Relaxed structures from a DFT study of gaseous TaCl3(OiPr); name: trichloro(isopropoxo)tantalum

They can include metastable forms and fragments. An ion may have rearranged or come apart. Learned potentials proposed many of the starting structures.

The neutral form of TaCl3(OiPr) (3 C, 3 Cl, 7 H, 1 O and 1 Ta atoms, doublet), relaxed in ωB97X-D3(BJ):
15
pbc="F F F"
Ta -0.12 0.331 2.303
Cl -0.07 -1.867 2.986
Cl -1.401 2.034 3.167
Cl 1.98 0.99 2.977
C 0.827 0.834 -1.062
C -0.501 0.134 -0.809
C -0.522 -1.312 -1.279
O -0.795 0.158 0.593
H 1.041 0.873 -2.141
H 0.805 1.866 -0.679
H 1.65 0.294 -0.567
H -1.317 0.696 -1.294
H 0.277 -1.888 -0.784
H -0.366 -1.361 -2.368
H -1.488 -1.782 -1.042

The cation of TaCl3(OiPr) (3 C, 3 Cl, 7 H, 1 O and 1 Ta atoms, charge +1, singlet), relaxed in ωB97X-D3(BJ):
15
pbc="F F F"
Ta -0.219 0.304 2.437
Cl -0.021 -1.795 3.15
Cl -2.061 1.237 3.271
Cl 1.583 1.483 3.001
C 0.954 0.817 -1.298
C -0.333 0.183 -0.814
C -0.51 -1.278 -1.168
O -0.344 0.282 0.667
H 0.956 0.817 -2.398
H 1.039 1.86 -0.96
H 1.829 0.245 -0.954
H -1.21 0.777 -1.111
H 0.345 -1.876 -0.817
H -0.567 -1.372 -2.263
H -1.441 -1.684 -0.744

The anion of TaCl3(OiPr) (3 C, 3 Cl, 7 H, 1 O and 1 Ta atoms, charge -1, singlet), relaxed in ωB97X-D3(BJ):
15
pbc="F F F"
Ta -0.016 0.419 2.386
Cl 1.706 -1.17 1.875
Cl -1.705 1.982 2.961
Cl 0.661 0.291 4.672
C 0.889 0.689 -1.383
C -0.447 0.224 -0.808
C -0.708 -1.258 -1.069
O -0.472 0.469 0.57
H 0.917 0.544 -2.476
H 1.044 1.757 -1.161
H 1.71 0.12 -0.92
H -1.262 0.818 -1.267
H 0.084 -1.862 -0.6
H -0.732 -1.467 -2.152
H -1.672 -1.555 -0.628

The neutral form of TaCl2(OiPr) (3 C, 2 Cl, 7 H, 1 O and 1 Ta atoms, singlet), relaxed in ωB97X-D3(BJ):
14
pbc="F F F"
Ta -1.737 -1.679 -1.109
Cl -0.783 -2.611 -2.956
Cl -3.911 -2.015 -0.515
C -0.048 1.685 0.203
C 0.167 0.253 0.669
C 1.593 -0.24 0.48
O -0.715 -0.602 -0.059
H 0.582 2.371 0.79
H -1.1 1.982 0.33
H 0.218 1.785 -0.861
H -0.125 0.157 1.729
H 1.885 -0.169 -0.58
H 2.288 0.372 1.075
H 1.687 -1.288 0.802

The cation of TaCl2(OiPr) (3 C, 2 Cl, 7 H, 1 O and 1 Ta atoms, charge +1, doublet), relaxed in ωB97X-D3(BJ):
14
pbc="F F F"
Ta -0.663 1.69 1.945
Cl -2.628 2.612 1.435
Cl 0.447 2.084 3.839
C -0.226 -1.67 -0.131
C 0.584 -0.394 -0.235
C 0.523 0.3 -1.579
O 0.054 0.55 0.779
H -0.175 -2.098 0.881
H 0.19 -2.409 -0.832
H -1.277 -1.492 -0.405
H 1.624 -0.556 0.085
H 1.094 1.241 -1.572
H 0.97 -0.36 -2.338
H -0.518 0.503 -1.872

The anion of TaCl2(OiPr) (3 C, 2 Cl, 7 H, 1 O and 1 Ta atoms, charge -1, doublet), relaxed in ωB97X-D3(BJ):
14
pbc="F F F"
Ta -1.749 1.161 -1.532
Cl -4.09 1.498 -1.215
Cl -1.497 1.785 -3.805
C 0.019 -1.445 1.006
C 0.285 0.035 0.736
C 1.663 0.273 0.125
O -0.706 0.546 -0.107
H -0.987 -1.577 1.434
H 0.061 -2.01 0.061
H 0.764 -1.858 1.708
H 0.225 0.586 1.696
H 2.463 -0.076 0.801
H 1.806 1.347 -0.074
H 1.746 -0.265 -0.834
